Relaxed point defects in Ba2ZnAs2 (Ibam)

Each is one defect in a periodic cell, named by the atoms that it adds and removes. Nearby atoms may have rearranged, and its site needn't be the most stable one. Unless it was free, the lattice is the bulk crystal's, which may come from another functional.

Ba in place of one As atom (As19Ba21Zn10, charge +1), relaxed in r2SCAN+rVV10:
50
Lattice="-3.4367 6.714 -9.8171 -3.4367 -6.714 -9.8171 -10.3102 6.714 3.2724" pbc="T T T"
Zn -6.693 0.285 -18.357
As -8.18 1.513 -16.497
Zn -6.858 0.086 -14.796
As -8.267 -1.405 -13.163
As -15.777 5.401 -13.212
Ba -4.846 -1.814 -13.075
As -5.571 1.469 -13.068
Ba -8.989 1.889 -13.134
Ba -12.47 4.899 -13.123
As -8.979 5.273 -13.064
Ba -5.658 4.847 -13.04
Zn -10.37 6.724 -11.455
Zn -6.984 -0.024 -11.434
Ba -11.86 2.081 -10.024
As -5.05 5.141 -9.857
Ba -5.761 -4.903 -9.796
Ba -9.008 -1.985 -9.834
As -5.589 -1.495 -9.806
Ba -4.899 1.774 -9.804
Ba -8.372 4.777 -9.789
As -11.802 5.35 -9.811
As -9.031 8.146 -9.806
Ba -12.468 8.601 -9.797
As -8.449 1.394 -9.737
Zn -10.369 6.718 -8.153
Zn -6.988 -0.046 -8.142
Ba -10.683 0.436 -7.342
Ba -5.397 4.986 -6.662
Ba -4.746 -1.858 -6.559
As -8.277 -1.457 -6.487
As -5.374 1.39 -6.548
Ba -12.39 4.732 -6.512
As -8.835 5.483 -6.496
As -11.834 7.952 -6.49
Ba -8.264 8.642 -6.536
Ba -12.117 11.022 -6.461
Ba -8.321 2.41 -6.358
Zn -6.854 -0.036 -4.897
Zn -10.337 6.701 -4.858
As -8.246 1.503 -3.28
Ba -4.8 1.881 -3.255
As -8.976 8.209 -3.267
Ba -11.586 1.947 -3.188
Ba -8.185 4.967 -3.183
As -11.654 5.282 -3.178
Ba -12.392 8.584 -3.199
As -1.385 1.465 -3.145
Zn -10.355 6.684 -1.51
As -8.862 5.372 0.166
Zn -10.422 6.691 1.844

Ba in place of one As atom (As19Ba21Zn10, charge +3), relaxed in r2SCAN+rVV10:
50
Lattice="-3.4367 6.714 -9.8171 -3.4367 -6.714 -9.8171 -10.3102 6.714 3.2724" pbc="T T T"
Zn -6.844 0.026 -18.292
As -8.176 1.454 -16.564
Zn -6.876 0.013 -14.88
Ba -4.821 -1.812 -13.282
As -15.778 5.387 -13.257
As -8.237 -1.449 -13.195
As -5.502 1.422 -13.154
Ba -8.883 1.841 -13.176
Ba -12.391 4.808 -13.098
Ba -5.579 4.815 -13.065
As -8.95 5.23 -13.015
Zn -6.853 -0.086 -11.519
Zn -10.364 6.652 -11.408
Ba -11.386 1.668 -10.064
As -5.52 -1.678 -9.91
Ba -4.838 1.943 -9.87
Ba -8.953 -1.95 -9.836
As -8.159 1.328 -9.838
Ba -8.331 4.711 -9.774
As -4.996 5.147 -9.822
As -9.103 8.09 -9.766
Ba -12.436 8.564 -9.762
As -11.788 5.147 -9.618
Zn -6.771 -0.131 -8.235
Zn -10.343 6.637 -8.095
Ba -13.271 2.948 -7.443
As -8.178 -1.479 -6.561
As -5.418 1.362 -6.567
Ba -8.741 1.831 -6.55
Ba -5.529 4.82 -6.603
Ba -4.782 -1.958 -6.474
As -11.52 8.419 -6.459
Ba -8.194 8.56 -6.51
Ba -11.493 11.584 -6.543
As -9.073 5.197 -6.438
Ba -12.674 5.735 -6.107
Zn -6.817 -0.072 -4.877
Zn -10.161 6.762 -4.741
As -8.247 1.381 -3.267
Ba -4.795 1.844 -3.256
Ba -11.603 1.92 -3.236
Ba -8.164 4.774 -3.213
As -11.686 5.389 -3.155
As -8.828 8.139 -3.195
Ba -12.36 8.701 -3.163
As -1.245 1.469 -3.094
Zn -10.276 6.693 -1.548
Ba -2.548 1.552 0.042
As -8.923 5.256 0.08
Zn -10.314 6.539 1.823

Ba in place of one As atom (As19Ba21Zn10, charge +5), relaxed in r2SCAN+rVV10:
50
Lattice="-3.4367 6.714 -9.8171 -3.4367 -6.714 -9.8171 -10.3102 6.714 3.2724" pbc="T T T"
Zn -7.009 -0.204 -17.86
As -8.125 1.491 -16.539
Zn -6.835 -0.036 -14.82
Ba -4.73 -1.859 -13.177
As -8.192 -1.469 -13.19
Ba -8.88 1.816 -13.171
Ba -5.726 4.721 -13.196
As -15.699 5.388 -13.193
As -5.472 1.391 -13.113
Ba -12.377 4.818 -13.123
As -8.968 5.215 -13.019
Ba -14.966 8.644 -12.916
Zn -6.824 -0.109 -11.498
Zn -10.357 6.657 -11.42
Ba -11.367 1.831 -10.178
As -5.47 -1.72 -9.889
As -8.122 1.352 -9.857
Ba -8.931 -1.925 -9.832
Ba -4.813 1.926 -9.848
Ba -8.298 4.74 -9.777
As -4.765 5.284 -9.822
As -9.113 8.12 -9.789
Ba -12.409 8.574 -9.762
As -11.739 5.156 -9.578
Zn -6.784 -0.112 -8.239
Zn -10.28 6.682 -8.117
Ba -13.208 2.52 -7.12
As -8.219 -1.439 -6.575
As -5.431 1.366 -6.568
Ba -8.71 1.848 -6.557
Ba -11.573 11.53 -6.554
Ba -4.779 -1.922 -6.536
Ba -5.642 4.727 -6.465
As -9.016 5.227 -6.459
As -11.54 8.374 -6.452
Ba -8.199 8.61 -6.487
Ba -12.561 5.596 -6.294
Zn -6.822 -0.068 -4.887
Zn -10.171 6.744 -4.775
As -8.226 1.391 -3.263
Ba -4.779 1.828 -3.263
Ba -8.152 4.782 -3.228
As -11.675 5.368 -3.184
As -8.855 8.142 -3.232
Ba -12.37 8.672 -3.194
As -1.214 1.499 -3.088
Zn -10.266 6.694 -1.58
As -8.811 5.335 0.045
Ba -2.618 1.569 0.065
Zn -10.492 6.342 1.4

Ba in place of one As atom (As19Ba21Zn10, charge -1, atomic moments summing to 0.7 μB), relaxed in r2SCAN+rVV10:
50
Lattice="-3.4367 6.714 -9.8171 -3.4367 -6.714 -9.8171 -10.3102 6.714 3.2724" pbc="T T T"
Zn -6.835 0.067 -17.977
As -8.376 1.378 -16.276
Zn -6.899 -0.071 -14.672
As -8.296 -1.484 -13.056
Ba -8.993 1.837 -13.063
Ba -5.567 4.806 -13.087
Ba -12.468 4.864 -13.091
As -8.936 5.213 -13.07
Ba -4.776 -1.979 -13.037
As -5.491 1.384 -13.043
As -15.813 5.21 -12.994
Ba -15.128 8.535 -12.912
Zn -10.32 6.706 -11.46
Zn -6.911 -0.049 -11.436
Ba -11.715 1.826 -9.971
Ba -5.496 -4.924 -9.815
Ba -9.054 -1.885 -9.803
As -5.547 -1.492 -9.827
As -8.307 1.412 -9.797
Ba -4.853 1.911 -9.827
Ba -8.254 4.809 -9.822
As -4.914 5.194 -9.809
As -11.721 5.285 -9.817
As -8.902 8.148 -9.843
Ba -12.433 8.596 -9.849
Zn -6.866 -0.113 -8.217
Zn -10.284 6.762 -8.231
Ba -4.742 -1.978 -6.583
As -5.364 1.328 -6.561
Ba -11.724 1.946 -6.553
Ba -5.527 4.857 -6.552
Ba -12.532 5.229 -6.571
As -8.999 5.281 -6.564
As -11.668 8.267 -6.569
Ba -8.238 8.639 -6.562
As -8.305 -1.402 -6.536
Ba -8.432 2.006 -6.53
Ba -11.792 11.618 -6.548
Zn -6.817 -0.125 -4.886
Zn -10.298 6.734 -4.898
As -1.496 1.361 -3.353
As -8.248 1.428 -3.295
Ba -4.773 1.845 -3.277
Ba -8.242 4.812 -3.295
As -11.715 5.241 -3.334
As -8.934 8.15 -3.29
Ba -12.392 8.623 -3.291
Zn -10.372 6.651 -1.661
As -8.961 5.183 -0.092
Zn -10.295 6.756 1.613

Ba in place of one As atom (As19Ba21Zn10, charge +2, atomic moments summing to 0.3 μB), relaxed in r2SCAN+rVV10:
50
Lattice="-3.4367 6.714 -9.8171 -3.4367 -6.714 -9.8171 -10.3102 6.714 3.2724" pbc="T T T"
Zn -6.748 0.178 -18.332
As -8.165 1.51 -16.499
Zn -6.858 0.078 -14.783
As -8.272 -1.398 -13.156
Ba -8.997 1.898 -13.158
As -15.796 5.381 -13.199
Ba -4.841 -1.815 -13.071
As -5.575 1.471 -13.064
Ba -12.488 4.922 -13.124
As -8.985 5.273 -13.061
Ba -5.64 4.847 -13.032
Zn -10.374 6.735 -11.456
Zn -6.976 -0.017 -11.447
Ba -11.819 2.129 -10.102
Ba -8.977 -1.991 -9.892
Ba -5.748 -4.89 -9.79
As -5.591 -1.487 -9.803
Ba -4.898 1.77 -9.802
Ba -8.338 4.811 -9.803
As -5.019 5.133 -9.827
As -11.803 5.366 -9.815
As -9.027 8.148 -9.802
Ba -12.474 8.619 -9.793
As -8.433 1.403 -9.723
Zn -10.376 6.723 -8.164
Zn -6.986 -0.058 -8.139
Ba -10.633 0.404 -7.388
Ba -4.743 -1.856 -6.553
Ba -5.417 4.984 -6.63
As -8.282 -1.464 -6.488
As -5.38 1.381 -6.532
Ba -12.395 4.719 -6.526
As -8.862 5.485 -6.503
As -11.862 7.93 -6.495
Ba -8.262 8.641 -6.541
Ba -8.296 2.432 -6.356
Ba -12.097 11.005 -6.429
Zn -6.863 -0.03 -4.885
Zn -10.359 6.701 -4.863
As -8.254 1.512 -3.279
Ba -4.789 1.872 -3.258
As -9.002 8.203 -3.274
Ba -11.615 1.929 -3.202
Ba -8.199 4.966 -3.186
As -11.652 5.27 -3.178
Ba -12.403 8.579 -3.183
As -1.348 1.471 -3.134
Zn -10.359 6.699 -1.519
As -8.881 5.41 0.193
Zn -10.418 6.701 1.868

Ba in place of one As atom (As19Ba21Zn10, charge +4, atomic moments summing to 0.3 μB), relaxed in r2SCAN+rVV10:
50
Lattice="-3.4367 6.714 -9.8171 -3.4367 -6.714 -9.8171 -10.3102 6.714 3.2724" pbc="T T T"
Zn -6.939 -0.111 -18.029
As -8.156 1.456 -16.532
Zn -6.856 -0.021 -14.835
Ba -4.778 -1.836 -13.23
As -8.214 -1.466 -13.182
Ba -8.876 1.826 -13.171
As -15.744 5.367 -13.205
As -5.478 1.402 -13.13
Ba -12.38 4.799 -13.105
Ba -5.65 4.753 -13.14
As -8.953 5.213 -13.012
Zn -6.836 -0.099 -11.502
Zn -10.355 6.642 -11.408
Ba -11.353 1.71 -10.116
As -5.488 -1.701 -9.896
Ba -4.814 1.923 -9.857
Ba -8.932 -1.954 -9.829
As -8.129 1.338 -9.842
Ba -8.305 4.72 -9.768
As -4.858 5.209 -9.813
As -9.091 8.087 -9.776
Ba -12.413 8.553 -9.758
As -11.761 5.121 -9.577
Zn -6.774 -0.126 -8.231
Zn -10.3 6.651 -8.098
Ba -13.223 2.807 -7.366
As -8.19 -1.468 -6.564
As -5.415 1.356 -6.567
Ba -4.778 -1.947 -6.504
Ba -8.754 1.824 -6.55
Ba -5.581 4.758 -6.524
As -11.507 8.419 -6.456
Ba -8.19 8.585 -6.498
Ba -11.53 11.602 -6.546
As -9.029 5.209 -6.444
Ba -12.613 5.693 -6.17
Zn -6.815 -0.075 -4.882
Zn -10.144 6.755 -4.755
As -8.233 1.368 -3.258
Ba -4.784 1.825 -3.259
Ba -11.565 1.91 -3.19
Ba -8.151 4.764 -3.222
As -11.673 5.37 -3.171
As -8.829 8.135 -3.209
Ba -12.356 8.684 -3.181
As -1.234 1.462 -3.101
Zn -10.267 6.684 -1.571
As -8.875 5.262 0.04
Ba -2.56 1.554 0.061
Zn -10.415 6.407 1.568

Ba in place of one As atom (As19Ba21Zn10, charge -2, atomic moments summing to 0.4 μB), loosely relaxed in r2SCAN+rVV10:
50
Lattice="-3.4367 6.714 -9.8171 -3.4367 -6.714 -9.8171 -10.3102 6.714 3.2724" pbc="T T T"
Zn -6.838 0.045 -17.961
As -8.386 1.375 -16.269
Zn -6.899 -0.069 -14.669
As -5.472 1.375 -13.054
Ba -8.99 1.844 -13.067
Ba -5.562 4.805 -13.097
Ba -12.475 4.875 -13.095
As -8.927 5.22 -13.08
Ba -4.76 -1.976 -13.011
As -8.301 -1.476 -13.047
As -15.826 5.178 -12.962
Ba -15.151 8.544 -12.978
Zn -10.312 6.71 -11.461
Zn -6.9 -0.047 -11.434
Ba -11.73 1.826 -9.913
Ba -5.456 -4.912 -9.821
Ba -9.065 -1.871 -9.803
As -5.544 -1.49 -9.814
As -8.305 1.419 -9.81
Ba -4.839 1.894 -9.82
Ba -8.251 4.816 -9.82
As -4.925 5.182 -9.811
As -11.707 5.277 -9.829
As -8.883 8.149 -9.836
Ba -12.426 8.591 -9.843
Zn -6.871 -0.101 -8.215
Zn -10.286 6.762 -8.235
Ba -4.731 -1.97 -6.589
As -5.37 1.334 -6.553
Ba -11.735 1.931 -6.551
Ba -12.499 5.162 -6.574
As -8.987 5.291 -6.565
As -11.668 8.257 -6.574
Ba -8.248 8.648 -6.553
As -8.317 -1.394 -6.536
Ba -8.471 2.002 -6.538
Ba -5.531 4.853 -6.547
Ba -11.8 11.672 -6.545
Zn -6.826 -0.115 -4.884
Zn -10.303 6.746 -4.899
As -1.501 1.356 -3.361
As -8.251 1.431 -3.287
Ba -4.776 1.854 -3.277
Ba -8.238 4.83 -3.303
As -11.709 5.242 -3.338
As -8.931 8.16 -3.285
Ba -12.395 8.623 -3.3
Zn -10.372 6.653 -1.665
As -8.974 5.145 -0.114
Zn -10.296 6.739 1.601

Zn in place of one As atom (As19Ba20Zn11, charge +3), relaxed in r2SCAN+rVV10:
50
Lattice="-3.4367 6.714 -9.8171 -3.4367 -6.714 -9.8171 -10.3102 6.714 3.2724" pbc="T T T"
Zn -6.979 -0.131 -17.846
As -8.17 1.495 -16.441
Zn -6.864 -0.001 -14.75
Ba -5.644 4.785 -13.153
Ba -4.741 -1.839 -13.069
As -8.221 -1.426 -13.143
As -5.48 1.438 -13.095
Ba -8.956 1.883 -13.119
Ba -12.388 4.868 -13.111
As -15.751 5.338 -13.141
As -8.939 5.281 -13.09
Ba -15.023 8.629 -12.939
Zn -6.873 -0.007 -11.471
Zn -10.314 6.718 -11.454
Ba -11.597 1.93 -9.977
Ba -5.693 -4.857 -9.815
Ba -8.956 -1.858 -9.829
As -5.479 -1.448 -9.83
As -8.241 1.449 -9.847
Ba -4.775 1.856 -9.827
Ba -8.221 4.848 -9.816
As -11.673 5.284 -9.796
As -4.735 5.34 -9.821
As -8.946 8.167 -9.811
Ba -12.39 8.578 -9.801
Zn -6.88 -0.011 -8.212
Zn -10.279 6.713 -8.173
Ba -4.797 -1.839 -6.569
As -8.305 -1.397 -6.559
Zn -12.516 1.255 -6.557
As -5.498 1.437 -6.555
Ba -8.851 1.903 -6.557
Ba -5.611 4.777 -6.476
Ba -12.405 4.91 -6.544
As -8.923 5.28 -6.524
As -11.694 8.103 -6.523
Ba -8.212 8.604 -6.527
Ba -11.637 11.373 -6.547
Zn -6.874 -0.003 -4.904
Zn -10.287 6.703 -4.881
As -8.244 1.46 -3.275
Ba -4.787 1.878 -3.267
Ba -8.189 4.852 -3.26
As -8.924 8.157 -3.269
Ba -12.402 8.598 -3.278
As -1.313 1.488 -3.213
As -11.686 5.301 -3.232
Zn -10.306 6.716 -1.616
As -8.886 5.33 0.048
Zn -10.425 6.582 1.466

Zn in place of one As atom (As19Ba20Zn11, charge -1), loosely relaxed in r2SCAN+rVV10:
50
Lattice="-3.4367 6.714 -9.8171 -3.4367 -6.714 -9.8171 -10.3102 6.714 3.2724" pbc="T T T"
Zn -6.793 0.031 -17.97
As -8.298 1.447 -16.303
Zn -6.863 -0.012 -14.709
Ba -4.769 -1.911 -13.058
As -8.262 -1.447 -13.07
As -5.49 1.419 -13.051
Ba -8.971 1.868 -13.066
Ba -5.543 4.831 -13.096
Ba -12.444 4.857 -13.104
As -8.935 5.265 -13.1
As -15.788 5.215 -13.007
Ba -15.075 8.592 -13.029
Zn -10.313 6.709 -11.467
Zn -6.874 -0.028 -11.425
Ba -11.649 1.855 -9.859
Ba -5.459 -4.969 -9.821
Ba -9.001 -1.894 -9.804
As -5.499 -1.49 -9.787
As -8.274 1.415 -9.808
Ba -4.778 1.861 -9.805
Ba -8.204 4.825 -9.832
As -4.871 5.17 -9.823
As -11.686 5.275 -9.832
As -8.877 8.146 -9.849
Ba -12.419 8.573 -9.819
Zn -6.887 -0.014 -8.182
Zn -10.269 6.737 -8.214
Ba -8.933 1.943 -6.553
Ba -12.39 4.934 -6.562
As -8.886 5.326 -6.559
As -11.647 8.209 -6.578
Ba -8.206 8.632 -6.556
Ba -4.778 -1.876 -6.54
As -8.312 -1.392 -6.541
Zn -12.389 1.473 -6.546
As -5.499 1.45 -6.547
Ba -5.522 4.852 -6.548
Ba -11.747 11.618 -6.543
Zn -6.881 0.001 -4.909
Zn -10.287 6.745 -4.915
As -8.258 1.448 -3.283
As -1.439 1.422 -3.326
Ba -4.754 1.863 -3.282
Ba -8.208 4.837 -3.29
As -11.709 5.29 -3.298
As -8.925 8.166 -3.279
Ba -12.422 8.596 -3.314
Zn -10.326 6.705 -1.648
As -8.93 5.191 -0.086
Zn -10.24 6.729 1.604

Zn in place of one As atom (As19Ba20Zn11, charge -2, atomic moments summing to 0.3 μB), relaxed in r2SCAN+rVV10:
50
Lattice="-3.4367 6.714 -9.8171 -3.4367 -6.714 -9.8171 -10.3102 6.714 3.2724" pbc="T T T"
Zn -6.809 0.066 -17.976
As -8.339 1.427 -16.262
Zn -6.861 -0.009 -14.704
As -8.266 -1.458 -13.06
As -5.483 1.417 -13.06
Ba -12.44 4.843 -13.101
Ba -5.539 4.822 -13.108
As -8.926 5.26 -13.096
Ba -15.084 8.571 -13.093
Ba -4.775 -1.937 -13.049
Ba -8.992 1.859 -13.046
As -15.787 5.21 -12.998
Zn -10.314 6.707 -11.463
Zn -6.875 -0.018 -11.427
Ba -5.428 -4.937 -9.823
Ba -8.995 -1.891 -9.792
As -5.507 -1.466 -9.795
As -8.274 1.423 -9.805
Ba -11.67 1.841 -9.812
Ba -4.771 1.876 -9.814
Ba -8.199 4.838 -9.825
As -4.887 5.172 -9.825
As -11.693 5.274 -9.838
As -8.898 8.152 -9.841
Ba -12.415 8.591 -9.82
Zn -6.876 -0.009 -8.177
Zn -10.288 6.737 -8.206
Ba -4.767 -1.909 -6.56
Zn -12.372 1.51 -6.555
Ba -12.412 4.934 -6.556
As -8.884 5.318 -6.564
As -11.653 8.216 -6.574
Ba -8.2 8.615 -6.567
As -8.253 -1.436 -6.536
As -5.472 1.435 -6.547
Ba -8.92 1.935 -6.549
Ba -5.52 4.853 -6.545
Ba -11.735 11.685 -6.546
Zn -6.868 -0.007 -4.913
Zn -10.294 6.741 -4.93
As -1.483 1.399 -3.359
As -8.252 1.441 -3.281
Ba -4.753 1.861 -3.27
Ba -8.21 4.842 -3.294
As -11.691 5.273 -3.302
As -8.927 8.167 -3.286
Ba -12.411 8.603 -3.312
Zn -10.323 6.71 -1.65
As -8.925 5.193 -0.091
Zn -10.262 6.747 1.612

One Zn vacancy (As48Ba48Zn23, charge -2), relaxed in r2SCAN+rVV10:
119
Lattice="10.3102 -6.714 -9.8171 -10.3102 -6.714 -9.8171 6.8735 13.4281 -6.5447" pbc="T T T"
Ba 4.99 -1.723 -23.084
Ba 8.751 1.702 -23.081
As 5.421 1.543 -22.706
Zn 3.44 -6.696 -21.288
Zn 6.877 -0.016 -21.201
Ba 1.356 -8.598 -19.655
Ba 5.536 -4.803 -19.677
Ba 2.146 -1.86 -19.683
Ba 11.599 1.831 -19.689
As 2.059 -5.258 -19.643
As 5.477 -1.45 -19.582
As 1.368 1.444 -19.629
As 8.27 1.425 -19.582
Ba 4.75 1.878 -19.566
Zn 3.447 -6.705 -18.013
Zn 0.006 -0.011 -18.002
Zn 6.875 -0.014 -17.969
As 15.725 5.153 -16.563
As 2.063 -8.187 -16.388
As -2.054 -5.274 -16.354
As 4.824 -5.279 -16.363
Ba 1.34 -4.858 -16.374
Ba 8.205 -4.872 -16.377
Ba -2.098 -1.875 -16.368
As 1.385 -1.465 -16.374
As 12.348 1.425 -16.386
As -1.367 1.461 -16.356
Ba 2.067 1.896 -16.356
Ba 8.972 1.858 -16.352
Ba 5.534 4.832 -16.353
Ba 12.437 4.814 -16.389
As 2.022 5.27 -16.352
As 8.916 5.251 -16.366
Ba -1.344 -8.602 -16.332
Ba 4.78 -1.882 -16.345
As 8.25 -1.468 -16.306
As 5.498 1.435 -16.304
Ba -1.56 4.991 -16.19
Zn -3.448 -6.729 -14.708
Zn 3.44 -6.725 -14.732
Zn 0.007 -0.016 -14.732
Zn 6.89 -0.019 -14.682
Zn 3.412 6.695 -14.719
Zn 10.334 6.699 -14.732
Ba 1.345 -8.64 -13.128
As -2.063 -8.159 -13.064
As 4.795 -8.19 -13.106
As -4.801 -5.255 -13.09
As 2.056 -5.288 -13.095
As 8.914 -5.285 -13.143
Ba -1.334 -4.861 -13.084
Ba -4.776 -1.864 -13.097
Ba 2.114 -1.9 -13.094
As -1.38 -1.469 -13.103
As 5.486 -1.464 -13.061
As 12.367 -1.424 -13.111
As 1.406 1.405 -13.093
As 8.28 1.423 -13.054
As -5.495 1.477 -13.112
Ba -2.086 1.864 -13.083
Ba 4.777 1.858 -13.078
Ba 11.68 1.904 -13.105
Ba 1.302 4.813 -13.071
Ba 8.222 4.829 -13.095
As 4.824 5.239 -13.094
As 11.712 5.268 -13.099
As 2.034 8.135 -13.095
As 8.923 8.148 -13.096
Ba 5.536 8.561 -13.095
Ba 12.439 8.59 -13.071
Ba -5.588 -8.575 -13.035
Ba 5.581 -4.876 -13.048
Ba 8.976 -1.929 -13.037
As -1.987 5.148 -12.891
Zn 3.438 -6.742 -11.453
Zn 0.009 -0.032 -11.461
Zn 3.433 6.683 -11.463
Zn 10.315 6.716 -11.462
Zn -3.445 -6.721 -11.435
Zn 6.879 -0.023 -11.433
As -8.859 -5.176 -10.018
As -2.046 -5.285 -9.806
As 4.84 -5.3 -9.817
Ba 1.345 -4.865 -9.821
Ba -5.568 -4.841 -9.834
Ba -2.112 -1.897 -9.832
Ba 4.814 -1.932 -9.802
As 1.4 -1.484 -9.839
As 8.248 -1.493 -9.79
As -5.478 -1.427 -9.837
As -1.382 1.405 -9.829
As 5.498 1.432 -9.806
Ba 2.109 1.842 -9.828
Ba 8.986 1.854 -9.809
Ba 5.544 4.827 -9.819
As 2.069 5.233 -9.811
As 8.93 5.261 -9.822
As 4.821 8.117 -9.84
Ba 8.218 8.609 -9.795
Ba -1.316 4.8 -9.748
Ba 8.428 -5.013 -9.646
Zn 0 -0.039 -8.207
Zn 6.878 -0.019 -8.168
Zn 3.428 6.699 -8.189
Ba -4.821 -1.921 -6.564
As -1.388 -1.471 -6.589
As 1.379 1.423 -6.596
Ba 5.532 8.585 -6.579
Ba 2.1 -1.894 -6.548
As 5.47 -1.437 -6.527
Ba 4.773 1.862 -6.55
Ba 1.33 4.829 -6.535
As 4.819 5.249 -6.546
Zn -0.001 -0.02 -4.931
Zn 3.44 6.726 -4.924
Ba -2.137 -1.914 -3.346
As 1.39 -1.461 -3.319
Ba 2.117 1.882 -3.337
Zn -0.012 -0.018 -1.709
